Relaxed surfaces of LiAlGa2 (P4/mmm)

Miller indices refer to the conventional cell with roughly a = 4.1 Å, c = 4.1 Å. A slab's termination, or an adsorbate's site, needn't be the most stable one. Unless it was free, the lattice is the bulk crystal's, which may come from another functional.

A (100) slab (4 Al, 8 Ga and 4 Li atoms), relaxed in r2SCAN with the first 8 atoms held:
16
Lattice="3.9155 0 0 0 4.0057 0 0 0 28.08" pbc="T T F"
Ga 1.958 0 11.036
Al 0 2.003 11.036
Li 0 0 13.039
Ga 1.958 2.003 13.039
Ga 1.958 0 15.041
Al 0 2.003 15.041
Li 0 0 17.044
Ga 1.958 2.003 17.044
Ga 1.958 0 6.947
Al 0 2.003 7.022
Ga 1.958 2.003 9.018
Li 0 0 9.054
Ga 1.958 0 19.134
Al 0 2.003 19.08
Ga 1.958 2.003 20.99
Li 0 0 21.343

A (100) slab (8 Al, 16 Ga and 8 Li atoms), relaxed in r2SCAN:
32
Lattice="5.6015 0 0 0.1276 5.6001 0 0 0 30.0829" pbc="T T F"
Li 0 0 6.905
Ga 2.801 0 7.059
Ga 4.243 1.427 8.92
Ga 1.486 4.173 8.92
Al 1.437 1.445 8.955
Al 4.292 4.155 8.955
Ga 2.801 0 10.905
Li 0 0 10.988
Ga 0.064 2.8 10.974
Li 2.865 2.8 11.011
Al 1.459 1.371 13.019
Ga 4.249 1.413 13.022
Ga 1.48 4.187 13.022
Al 4.27 4.229 13.019
Li 0 0 15.044
Ga 0.064 2.8 15.032
Li 2.865 2.8 15.039
Ga 2.801 0 15.051
Al 1.405 1.429 17.064
Ga 4.217 1.387 17.06
Ga 1.512 4.213 17.06
Al 4.324 4.171 17.064
Li 0 0 19.072
Ga 2.801 0 19.109
Li 2.865 2.8 19.095
Ga 0.064 2.8 19.178
Al 1.428 1.355 21.128
Al 4.302 4.245 21.128
Ga 4.223 1.373 21.163
Ga 1.506 4.227 21.163
Ga 0.064 2.8 23.024
Li 2.865 2.8 23.178

A (111) slab (7 Al, 14 Ga and 7 Li atoms), relaxed in r2SCAN:
28
Lattice="5.6015 0 0 2.737 4.8873 0 0 0 27.8297" pbc="T T F"
Li 8.319 4.876 6.864
Ga 6.957 2.424 7.041
Ga 5.514 4.886 7.041
Al 4.145 2.43 7.084
Ga 5.537 1.602 9.337
Ga 4.103 4.048 9.337
Al 6.898 4.043 9.328
Li 2.732 1.601 9.424
Ga 4.102 0.749 11.641
Al 1.285 0.753 11.637
Ga 2.657 3.213 11.641
Li 5.461 3.201 11.628
Al 4.042 2.369 13.915
Ga 6.842 2.369 13.915
Ga 5.41 4.813 13.915
Li 8.211 4.813 13.915
Li 2.622 1.537 16.201
Ga 5.426 1.525 16.188
Ga 3.982 3.989 16.188
Al 6.799 3.985 16.193
Li 5.351 3.136 18.405
Al 1.185 0.695 18.502
Ga 3.98 0.689 18.492
Ga 2.546 3.136 18.492
Al 3.938 2.308 20.746
Ga 6.728 2.314 20.788
Ga 5.306 4.74 20.788
Li 8.103 4.749 20.965

A (211) slab (14 Al, 28 Ga and 14 Li atoms), relaxed in r2SCAN:
56
Lattice="5.6015 0 0 0.2551 13.7705 0 0 0 25.4631" pbc="T T F"
Ga 1.237 0.046 7.18
Al 4.342 13.767 7.238
Li 5.498 2.388 7.573
Li 5.699 9.13 7.661
Ga 2.881 9.422 7.819
Ga 2.679 2.27 7.85
Ga 4.182 4.552 8.539
Al 1.366 4.537 8.617
Ga 4.336 11.519 8.605
Al 1.504 11.575 8.593
Li 2.873 6.956 9.003
Ga 5.683 6.864 9.406
Ga 5.497 0.029 9.625
Li 2.678 0.007 9.655
Ga 1.51 9.177 10.221
Al 4.295 9.18 10.198
Ga 1.327 2.325 10.301
Al 4.126 2.343 10.257
Ga 2.82 4.642 10.981
Li 5.613 4.606 11.09
Ga 2.931 11.486 11.064
Li 5.721 11.471 11.16
Al 1.481 6.943 11.83
Ga 4.265 6.933 11.803
Al 1.284 0.04 12.01
Ga 4.088 0.054 11.987
Li 2.737 2.384 12.732
Ga 5.538 2.384 12.732
Li 2.865 9.269 12.732
Ga 5.665 9.269 12.732
Ga 1.386 4.713 13.476
Al 4.19 4.727 13.453
Al 4.248 11.595 13.633
Ga 1.464 11.604 13.66
Li 5.61 7.067 14.303
Li 5.462 0.162 14.373
Ga 2.798 7.052 14.399
Ga 2.654 0.125 14.482
Al 1.348 2.424 15.206
Ga 4.147 2.442 15.162
Ga 4.219 9.361 15.242
Al 1.434 9.357 15.265
Ga 5.579 4.738 15.838
Li 2.796 4.76 15.808
Ga 5.648 11.673 16.057
Li 2.857 11.582 16.46
Al 4.108 0.23 16.846
Ga 1.292 0.215 16.924
Ga 1.393 7.018 16.858
Al 4.225 6.962 16.87
Ga 2.795 2.497 17.613
Ga 2.848 9.115 17.644
Li 5.632 9.407 17.802
Li 5.578 2.379 17.89
Al 1.387 4.771 18.226
Ga 4.237 4.721 18.283

A (101) slab (12 Al, 24 Ga and 12 Li atoms), relaxed in r2SCAN:
48
Lattice="5.6015 0 0 0 8.0114 0 0 0 30.8602" pbc="T T F"
Ga 1.457 6.009 7.241
Al 4.176 6.009 7.265
Li 2.759 0.144 8.351
Li 2.759 3.862 8.351
Ga 5.57 4.057 8.43
Ga 5.57 7.96 8.43
Al 1.219 2.003 9.725
Ga 4.068 2.003 9.768
Al 1.323 6.009 9.919
Ga 4.125 6.009 9.927
Ga 2.652 0.007 11.26
Li 5.453 0.028 11.262
Ga 2.652 3.999 11.26
Li 5.453 3.978 11.262
Ga 1.22 2.003 12.588
Al 4.012 2.003 12.602
Ga 1.249 6.009 12.657
Al 4.036 6.009 12.653
Li 2.605 0.001 14.034
Ga 5.405 0.011 14.025
Li 2.605 4.005 14.034
Ga 5.405 3.995 14.025
Al 1.179 2.003 15.412
Ga 3.971 2.003 15.409
Al 1.176 6.009 15.448
Ga 3.985 6.009 15.451
Ga 2.551 4.017 16.835
Li 5.351 4.007 16.826
Ga 2.551 8 16.835
Li 5.351 8.011 16.826
Ga 1.105 2.003 18.204
Al 3.92 2.003 18.207
Ga 1.135 6.009 18.273
Al 3.944 6.009 18.258
Li 2.502 4.034 19.598
Ga 5.304 4.013 19.6
Li 2.502 7.983 19.598
Ga 5.304 8.004 19.6
Al 1.031 2.003 20.941
Ga 3.831 2.003 20.933
Al 1.135 6.009 21.136
Ga 3.888 6.009 21.092
Ga 2.385 0.052 22.431
Ga 2.385 3.954 22.431
Li 5.197 4.149 22.509
Li 5.197 7.868 22.509
Ga 0.897 2.003 23.619
Al 3.78 2.003 23.595

A (311) slab (9 Al, 18 Ga and 9 Li atoms), relaxed in r2SCAN:
36
Lattice="5.6015 0 0 -2.6094 9.3063 0 0 0 23.7017" pbc="T T F"
Li 2.927 9.144 6.832
Ga 2.724 0.139 6.996
Ga 1.41 4.537 7.084
Al 4.221 4.516 7.176
Li 0.069 6.854 7.782
Al 1.364 2.097 8.178
Ga 4.185 2.057 8.165
Ga 2.86 6.654 8.255
Ga -1.259 8.818 9.358
Al 1.518 8.828 9.364
Li 2.843 4.149 9.55
Ga 0.06 4.188 9.512
Ga 2.811 1.684 10.618
Al -1.311 6.36 10.599
Ga 1.486 6.367 10.61
Li -0.013 1.637 10.659
Al 1.432 3.85 11.851
Ga 4.233 3.85 11.851
Li 0.128 8.503 11.851
Ga 2.928 8.503 11.851
Li 2.877 6.063 13.043
Ga 1.379 1.333 13.092
Al 4.175 1.34 13.103
Ga 0.054 6.016 13.084
Ga 2.805 3.512 14.189
Li 0.021 3.551 14.152
Al -1.263 8.178 14.338
Ga 1.514 8.189 14.344
Ga 0.005 1.046 15.447
Ga -1.32 5.643 15.537
Al 1.5 5.603 15.524
Li 2.795 0.846 15.919
Al 4.245 3.184 16.525
Ga 1.455 3.163 16.618
Ga 0.141 7.561 16.705
Li 2.929 7.862 16.87

A (201) slab (14 Al, 28 Ga and 14 Li atoms), relaxed in r2SCAN:
56
Lattice="8.0114 0 0 0 8.7961 0 0 0 26.5418" pbc="T T F"
Li 0.056 8.78 6.94
Al 2.002 4.415 7.471
Ga 5.93 1.362 7.828
Ga 1.995 1.821 7.923
Ga 3.874 6.127 8.005
Ga 0.144 6.159 8.004
Li 7.547 3.404 8.129
Li 4.362 3.426 8.372
Al 5.959 7.676 8.602
Al 2.059 7.962 8.74
Ga 0.018 0.939 9.621
Ga 3.986 0.903 9.569
Ga 6.051 5.228 9.638
Ga 1.997 5.348 9.955
Al 6.033 2.579 10.473
Al 2.001 2.678 10.471
Li 4.017 7.061 10.638
Li 8.003 7.084 10.619
Ga 1.999 0.018 11.409
Ga 4.056 4.321 11.443
Ga 6.01 8.728 11.378
Ga 7.991 4.327 11.472
Li 4.003 1.672 12.308
Li 0.017 1.676 12.354
Al 6.021 6.036 12.359
Al 1.997 6.156 12.457
Ga 2.012 3.448 13.237
Ga 6.018 3.362 13.305
Ga 0 7.803 13.271
Ga 4.006 7.803 13.271
Al 6.003 0.653 14.085
Al 2.016 0.773 14.183
Li 4.023 5.134 14.187
Li 8.009 5.137 14.234
Ga 0.05 2.489 15.098
Ga 3.985 2.483 15.07
Ga 6.005 6.791 15.133
Ga 2.004 6.877 15.164
Li 0.011 8.544 15.904
Li 3.998 8.521 15.923
Al 6.007 4.131 16.07
Al 2.027 4.231 16.069
Ga 6.003 1.461 16.587
Ga 2.045 1.582 16.904
Ga 4.024 5.87 16.92
Ga 7.991 5.907 16.972
Al 6.064 7.644 17.802
Al 1.953 7.929 17.94
Li 0.357 3.383 18.17
Li 3.541 3.406 18.413
Ga 4.15 0.651 18.538
Ga 7.88 0.683 18.537
Ga 6.001 4.988 18.619
Ga 1.925 5.448 18.714
Al 6.007 2.394 19.071
Li 4.062 6.826 19.602

A (212) slab (16 Al, 32 Ga and 16 Li atoms), relaxed in r2SCAN:
64
Lattice="5.6015 0 0 -0.1276 16.9733 0 0 0 24.633" pbc="T T F"
Ga 4.109 1.318 7.096
Al 1.349 1.279 7.171
Li 0.023 7.646 7.404
Ga 2.853 7.52 7.613
Li 2.684 15.901 7.552
Ga 5.47 15.991 7.704
Al 1.405 5.356 8.441
Ga 4.243 5.368 8.367
Ga 1.347 13.707 8.355
Al 4.169 13.714 8.41
Ga 5.564 3.001 8.683
Li 0.025 11.309 8.708
Li 2.788 2.934 8.974
Ga 2.828 11.363 8.967
Al 1.485 8.986 9.513
Ga 4.265 8.993 9.481
Ga 1.473 0.426 9.727
Al 4.272 0.499 9.693
Ga 0.07 6.668 10.38
Li 2.887 6.676 10.424
Ga 2.771 15.097 10.38
Li -0.042 15.112 10.474
Ga 1.501 4.316 11.001
Al 4.318 4.304 10.964
Ga 4.225 12.746 11.004
Al 1.423 12.761 10.981
Ga 0.074 10.415 11.537
Li 0.133 1.98 11.585
Ga 2.92 1.964 11.632
Li 2.883 10.403 11.622
Ga 1.517 8.078 12.275
Al 4.333 8.079 12.269
Al 1.396 16.543 12.364
Ga 4.212 16.544 12.358
Li 0.122 5.669 13.048
Ga 2.936 5.685 13.001
Li 2.846 14.22 13.011
Ga 0.053 14.207 13.096
Ga 4.356 3.333 13.632
Ga 1.504 11.877 13.629
Al 1.538 3.345 13.668
Al 4.306 11.861 13.652
Li 2.97 0.973 14.209
Li 0.17 9.51 14.159
Ga 0.185 0.98 14.253
Ga 2.958 9.526 14.253
Al 1.584 7.15 14.94
Ga 4.383 7.223 14.906
Al 4.244 15.636 15.12
Ga 1.464 15.629 15.152
Li 3.069 4.715 15.659
Ga 2.901 13.259 15.666
Ga 0.293 4.648 15.95
Li 0.103 13.314 15.925
Al 4.451 2.293 16.191
Al 1.56 10.908 16.223
Ga 1.614 2.281 16.266
Ga 4.382 10.915 16.278
Ga 0.259 8.631 16.929
Ga 3.004 0.129 17.02
Li 3.045 8.722 17.081
Li 0.232 0.003 17.229
Ga 1.748 6.331 17.537
Al 4.508 6.37 17.462

A (110) slab (12 Al, 24 Ga and 12 Li atoms), relaxed in r2SCAN:
48
Lattice="5.6649 0 0 0 7.831 0 0 0 31.0548" pbc="T T F"
Ga 1.322 5.873 7.296
Ga 4.343 5.873 7.296
Li 0 0.209 8.265
Li 0 3.707 8.265
Al 2.832 4.006 8.479
Al 2.832 7.741 8.479
Ga 1.46 1.958 9.735
Ga 4.205 1.958 9.735
Ga 1.403 5.873 9.984
Ga 4.262 5.873 9.984
Al 0 0.033 11.277
Li 2.832 0.051 11.318
Al 0 3.882 11.277
Li 2.832 3.865 11.318
Ga 1.406 1.958 12.673
Ga 4.259 1.958 12.673
Ga 1.407 5.873 12.723
Ga 4.258 5.873 12.723
Li 0 3.92 14.105
Al 2.832 3.917 14.116
Li 0 7.827 14.105
Al 2.832 7.829 14.116
Ga 1.417 1.958 15.491
Ga 4.248 1.958 15.491
Ga 1.415 5.873 15.563
Ga 4.249 5.873 15.563
Al 0 0.002 16.939
Al 0 3.914 16.939
Li 2.832 0.004 16.95
Li 2.832 3.911 16.95
Ga 1.426 1.958 18.332
Ga 4.239 1.958 18.332
Ga 1.426 5.873 18.382
Ga 4.239 5.873 18.382
Li 0 3.966 19.737
Li 0 7.78 19.737
Al 2.832 3.949 19.778
Al 2.832 7.798 19.778
Ga 1.43 1.958 21.071
Ga 4.235 1.958 21.071
Ga 1.372 5.873 21.32
Ga 4.293 5.873 21.32
Al 0 0.09 22.576
Al 0 3.825 22.576
Li 2.832 4.124 22.79
Li 2.832 7.622 22.79
Ga 1.511 1.958 23.759
Ga 4.154 1.958 23.759

A (221) slab (16 Al, 32 Ga and 16 Li atoms), relaxed in r2SCAN:
64
Lattice="5.6649 0 0 0 16.6551 0 0 0 24.7144" pbc="T T F"
Ga 1.474 1.091 7.2
Ga 4.191 1.091 7.2
Li 0 7.348 7.452
Li 2.832 15.439 7.58
Al 2.832 7.211 7.689
Al 0 15.568 7.845
Ga 1.377 5.079 8.365
Ga 4.288 5.079 8.365
Ga 1.392 13.326 8.428
Ga 4.273 13.326 8.428
Li 0 10.961 8.552
Al 0 2.764 8.722
Li 2.832 2.771 8.943
Al 2.832 11.093 9.019
Ga 1.42 8.759 9.459
Ga 4.245 8.759 9.459
Ga 1.435 0.372 9.8
Ga 4.23 0.372 9.8
Al 0 6.441 10.316
Li 2.832 6.42 10.411
Al 2.832 14.674 10.428
Li 0 14.703 10.578
Ga 1.396 4.083 10.97
Ga 4.268 4.083 10.97
Ga 1.405 12.407 11.049
Ga 4.26 12.407 11.049
Al 0 10.083 11.505
Li 2.832 10.067 11.633
Li 0 1.798 11.692
Al 2.832 1.798 11.706
Ga 1.404 7.774 12.257
Ga 4.261 7.774 12.257
Ga 1.404 16.074 12.457
Ga 4.261 16.074 12.457
Li 0 5.394 13.022
Al 2.832 5.394 13.009
Li 2.832 13.78 13.081
Al 0 13.764 13.209
Ga 1.396 3.109 13.745
Ga 4.268 3.109 13.745
Ga 1.405 11.44 13.666
Ga 4.26 11.44 13.666
Li 0 9.145 14.137
Li 2.832 0.773 14.304
Al 2.832 9.174 14.287
Al 0 0.752 14.398
Ga 1.435 6.821 14.914
Ga 4.23 6.821 14.914
Ga 1.42 15.088 15.256
Ga 4.245 15.088 15.256
Al 2.832 12.755 15.695
Li 2.832 4.421 15.771
Al 0 4.429 15.992
Li 0 12.887 16.163
Ga 1.377 2.113 16.349
Ga 4.288 2.113 16.349
Ga 1.392 10.522 16.286
Ga 4.273 10.522 16.286
Al 0 8.28 16.869
Al 2.832 16.636 17.025
Li 2.832 8.408 17.135
Li 0 16.5 17.262
Ga 1.474 6.102 17.515
Ga 4.191 6.102 17.515

A (210) slab (14 Al, 28 Ga and 14 Li atoms), relaxed in r2SCAN:
56
Lattice="7.831 0 0 0 8.9571 0 0 0 26.5999" pbc="T T F"
Li 0.094 8.798 7.003
Ga 1.97 4.378 7.36
Ga 5.796 7.402 7.884
Ga 1.966 6.937 8.043
Al 0.188 2.587 8.056
Al 3.732 2.581 8.062
Li 7.465 5.378 8.33
Li 4.218 5.342 8.486
Ga 5.854 0.932 8.602
Ga 1.984 0.729 8.778
Ga 5.895 3.449 9.582
Al 0.005 7.93 9.718
Al 3.897 7.975 9.65
Ga 1.953 3.512 9.959
Ga 1.956 6.176 10.588
Ga 5.876 6.249 10.551
Li 3.941 1.686 10.655
Li 7.805 1.679 10.659
Al 3.996 4.46 11.429
Ga 5.868 8.901 11.408
Al 7.766 4.471 11.459
Ga 1.955 8.881 11.461
Ga 1.953 2.6 12.439
Ga 5.877 2.714 12.352
Li 3.922 7.134 12.404
Li 7.827 7.136 12.449
Ga 1.96 5.351 13.235
Al 3.914 0.892 13.296
Al 7.83 0.9 13.304
Ga 5.875 5.397 13.365
Li 0.006 3.615 14.196
Li 3.912 3.612 14.151
Ga 1.962 8.035 14.248
Ga 5.869 8.149 14.161
Ga 5.87 1.868 15.139
Al 3.851 6.277 15.141
Ga 1.952 1.848 15.192
Al 0.08 6.288 15.171
Li 0.025 0.106 15.945
Li 3.89 0.112 15.941
Ga 1.96 4.5 16.049
Ga 5.872 4.573 16.012
Ga 5.869 7.236 16.641
Al 3.92 2.819 16.881
Al 7.813 2.773 16.95
Ga 1.979 7.3 17.018
Ga 5.899 1.063 17.822
Ga 1.938 0.86 17.998
Li 0.302 5.407 18.114
Li 3.549 5.371 18.269
Al 4.103 8.161 18.544
Al 7.648 8.168 18.538
Ga 5.882 3.812 18.557
Ga 1.881 3.347 18.716
Ga 5.886 6.371 19.24
Li 4.01 1.951 19.597

A (100) slab (16 Al, 32 Ga and 16 Li atoms), relaxed in r2SCAN:
64
Lattice="5.6015 0 0 0.2551 11.2001 0 0 0 30.0829" pbc="T T F"
Li 0.008 0.108 6.842
Li 2.857 2.692 6.842
Ga 5.658 2.908 7.137
Ga 3.063 11.092 7.137
Ga 1.525 4.265 8.906
Al 4.26 4.315 8.924
Ga 4.361 7 8.943
Ga 1.595 9.735 8.906
Al 4.461 9.685 8.924
Al 1.432 1.4 9.007
Ga 4.233 1.4 8.998
Al 1.56 7 9.018
Ga 0.078 2.832 10.918
Ga 3.041 11.168 10.918
Li 2.88 2.808 11.007
Li 0.139 5.596 11.018
Ga 2.948 5.605 11.011
Li 2.981 8.404 11.018
Ga 5.773 8.395 11.011
Li 5.841 11.192 11.007
Al 1.432 1.4 13.028
Ga 4.233 1.4 13.032
Ga 1.499 4.199 13.024
Al 4.308 4.202 13.02
Al 1.56 7 13.03
Ga 4.361 7 13.038
Ga 1.621 9.802 13.024
Al 4.413 9.798 13.02
Li 2.861 2.809 15.037
Li 0.131 5.591 15.046
Ga 2.935 5.605 15.026
Li 2.989 8.409 15.046
Ga 5.786 8.395 15.026
Li 0.258 11.191 15.037
Ga 2.807 0.005 15.057
Ga 5.659 2.795 15.057
Ga 4.233 1.4 17.045
Al 1.432 1.4 17.052
Ga 1.494 4.201 17.058
Al 4.285 4.198 17.063
Al 1.56 7 17.055
Ga 4.361 7 17.051
Ga 1.626 9.799 17.058
Al 4.436 9.802 17.063
Ga 2.82 0.005 19.072
Li 2.853 2.804 19.065
Ga 5.646 2.795 19.072
Li 5.714 5.592 19.076
Li 3.007 8.408 19.076
Li 0.267 11.196 19.065
Ga 2.914 5.568 19.165
Ga 0.206 8.432 19.165
Al 1.432 1.4 21.065
Ga 4.233 1.4 21.14
Al 1.56 7 21.076
Ga 4.361 7 21.085
Ga 1.467 4.135 21.177
Al 4.334 4.085 21.159
Ga 1.652 9.865 21.177
Al 4.387 9.915 21.159
Ga 2.936 5.492 22.946
Ga 5.785 8.508 22.946
Li 0.135 5.708 23.241
Li 2.984 8.292 23.241
